Relaxed structures: F-43m AgI(110) on I-42d CuGaSe2(110)

3 cells of AgI(110) on 2 of CuGaSe2(110), with [1-1-2] along [1-10]; the film is strained by −0.8% and −2.1% in the plane and +2.1% along its normal. The learned potential PET-MAD placed the film on the substrate, for up to three pairs of terminations. DFT then relaxed up to 6 Å on each side of the interface, with the rest of the substrate held and the rest of the film rigid, and the same atoms of each slab alone.

The interface (24 Ag, 24 Cu, 24 Ga, 24 I and 48 Se atoms), relaxed in r2SCAN+rVV10:
144
Lattice="4.6083 6.4309 0 -8.9742 6.4309 0 0 0 53.76" pbc="T T F"
Se -3.401 2.473 6.633
Se -5.584 8.904 6.633
Se -7.938 5.701 6.974
Se -1.146 5.7 6.974
Cu -1.494 3.41 7.578
Ga -5.898 6.819 7.553
Ga 0.893 6.819 7.553
Cu -3.676 9.841 7.578
Cu -6.474 9.459 8.774
Cu 0.317 9.459 8.774
Se 0.098 2.423 8.987
Se -4.485 5.522 8.982
Se 2.306 5.522 8.982
Ga -2.25 6.434 8.972
Ga 4.541 6.435 8.972
Se -2.085 8.853 8.987
Ga -1.067 3.226 10.942
Cu -5.586 6.423 10.928
Cu 1.205 6.423 10.928
Se -5.537 8.832 10.918
Se 1.254 8.832 10.918
Ga -3.25 9.657 10.942
Se -7.863 5.647 10.962
Se -1.071 5.647 10.962
Cu 0 0 12.921
Se 0.021 2.399 12.936
Ga -4.487 3.215 12.921
Ga 2.304 3.215 12.921
Se -4.448 5.639 12.906
Se 2.343 5.639 12.906
Cu -2.183 6.431 12.921
Se -2.161 8.83 12.936
Se -3.356 2.424 14.914
Cu -1.091 3.215 14.899
Se -1.07 5.615 14.883
Ga -5.579 6.431 14.899
Ga 1.213 6.431 14.899
Se -5.539 8.855 14.914
Cu -3.274 9.646 14.899
Se -3.253 12.045 14.883
Ga 0 0 16.877
Se 0.039 2.424 16.861
Cu -4.487 3.215 16.877
Cu 2.304 3.215 16.877
Se -4.466 5.615 16.892
Se 2.326 5.615 16.892
Ga -2.183 6.431 16.877
Se -2.144 8.855 16.861
Se -5.557 8.83 18.839
Se 1.234 8.83 18.839
Ga -1.091 3.215 18.855
Se -7.843 5.639 18.87
Se -1.052 5.639 18.87
Cu -5.579 6.431 18.855
Cu 1.213 6.431 18.855
Ga -3.274 9.646 18.855
Cu 0 0 20.832
Se 0.021 2.399 20.848
Ga -4.487 3.215 20.832
Ga 2.304 3.215 20.832
Se -4.448 5.639 20.817
Se 2.343 5.639 20.817
Cu -2.183 6.431 20.832
Se -2.161 8.83 20.848
Se -3.356 2.424 22.826
Cu -1.091 3.215 22.81
Se -1.07 5.615 22.795
Ga -5.579 6.431 22.81
Ga 1.213 6.431 22.81
Se -5.539 8.855 22.826
Cu -3.274 9.646 22.81
Se -3.253 12.045 22.795
Se 0.068 2.431 24.748
Cu -4.49 3.227 24.776
Se -4.467 5.614 24.809
Se 2.324 5.605 24.801
Ga -2.169 6.424 24.822
Ga 4.596 6.438 24.767
Se -2.135 8.858 24.756
Cu -6.65 9.648 24.796
Ga -1.047 3.227 26.744
Cu -5.622 6.397 26.75
Se -5.534 8.793 26.733
Se 1.306 8.787 26.663
Ga -3.268 9.653 26.746
Se -1.019 5.649 26.846
Cu 1.331 6.398 26.834
Se -3.297 12.09 26.794
Cu 3.979 6.509 28.196
Ga -4.462 3.259 28.554
Se -2.092 8.753 28.645
Se -4.636 5.59 28.739
Cu -2.356 6.307 28.74
Ga -6.623 9.707 28.667
Se 0.049 2.385 28.755
Se 1.978 5.585 28.97
Ag -0.966 4.301 30.33
Ag 3.394 6.893 30.786
I 1.259 8.785 30.814
I -5.512 8.993 30.944
Ag -2.72 9.643 31.02
Ag -5.494 5.583 31.214
I -2.468 6.382 31.487
I -8.084 6.415 32.443
I 0.448 4.494 33.002
I -1.262 9.807 33.36
Ag -0.713 6.98 33.885
Ag -7.395 8.581 34.115
Ag -1.457 4.207 35.16
I -3.774 5.813 35.158
I 2.29 7.957 35.158
Ag -2.912 8.495 35.16
I -5.229 10.101 35.158
Ag -4.368 12.782 35.16
I -0.014 4.742 37.508
Ag -5.217 5.279 37.51
I -7.533 6.885 37.508
Ag 0.847 7.423 37.51
I -1.469 9.029 37.508
Ag -6.672 9.566 37.51
Ag -1.457 4.207 39.86
I -3.774 5.813 39.859
I 2.29 7.957 39.859
Ag -2.912 8.495 39.86
I -5.229 10.101 39.859
Ag -4.368 12.782 39.86
I -0.014 4.742 42.209
Ag -5.217 5.279 42.21
I -7.533 6.885 42.209
Ag 0.847 7.423 42.21
I -1.469 9.029 42.209
Ag -6.672 9.566 42.21
I -3.649 5.8 44.486
I 2.415 7.943 44.486
I -5.104 10.087 44.486
Ag -1.228 4.197 44.713
Ag -8.746 6.34 44.713
Ag -2.683 8.484 44.713
Ag 1.42 2.989 45.703
Ag -6.098 5.133 45.703
Ag -0.035 7.276 45.703
I -0.058 4.868 47.135
I -7.577 7.012 47.135
I -1.513 9.155 47.135

The strained slab of F-43m AgI(110) alone (24 Ag and 24 I atoms), relaxed in r2SCAN+rVV10:
48
Lattice="4.6083 6.4309 0 -8.9742 6.4309 0 0 0 30.24" pbc="T T F"
I -2.469 1.982 6.704
I -3.923 6.262 6.704
I -5.404 10.554 6.688
Ag -2.331 4.459 8.043
Ag 3.738 6.601 8.016
Ag -3.752 8.766 7.969
Ag -5.004 5.234 9.052
Ag 1.067 7.385 9.059
Ag -6.442 9.533 9.054
I 0.124 4.741 9.325
I -7.405 6.891 9.318
I -1.342 9.029 9.319
Ag -1.474 4.223 11.577
I -3.791 5.829 11.576
I 2.273 7.972 11.576
Ag -2.929 8.51 11.577
I -5.246 10.116 11.576
Ag -4.385 12.797 11.577
I -0.031 4.757 13.926
Ag -5.234 5.295 13.927
I -7.55 6.9 13.926
Ag 0.83 7.438 13.927
I -1.486 9.044 13.926
Ag -6.689 9.582 13.927
Ag -1.474 4.223 16.277
I -3.791 5.829 16.276
I 2.273 7.972 16.276
Ag -2.929 8.51 16.277
I -5.246 10.116 16.276
Ag -4.385 12.797 16.277
I -0.031 4.757 18.626
Ag -5.234 5.295 18.627
I -7.55 6.9 18.626
Ag 0.83 7.438 18.627
I -1.486 9.044 18.626
Ag -6.689 9.582 18.627
I -3.666 5.815 20.903
I 2.398 7.958 20.903
I -5.121 10.102 20.903
Ag -1.245 4.212 21.13
Ag -8.763 6.355 21.13
Ag -2.7 8.499 21.13
Ag 1.403 3.004 22.12
Ag -6.115 5.148 22.12
Ag -0.052 7.291 22.12
I -0.075 4.883 23.552
I -7.594 7.027 23.552
I -1.53 9.171 23.552
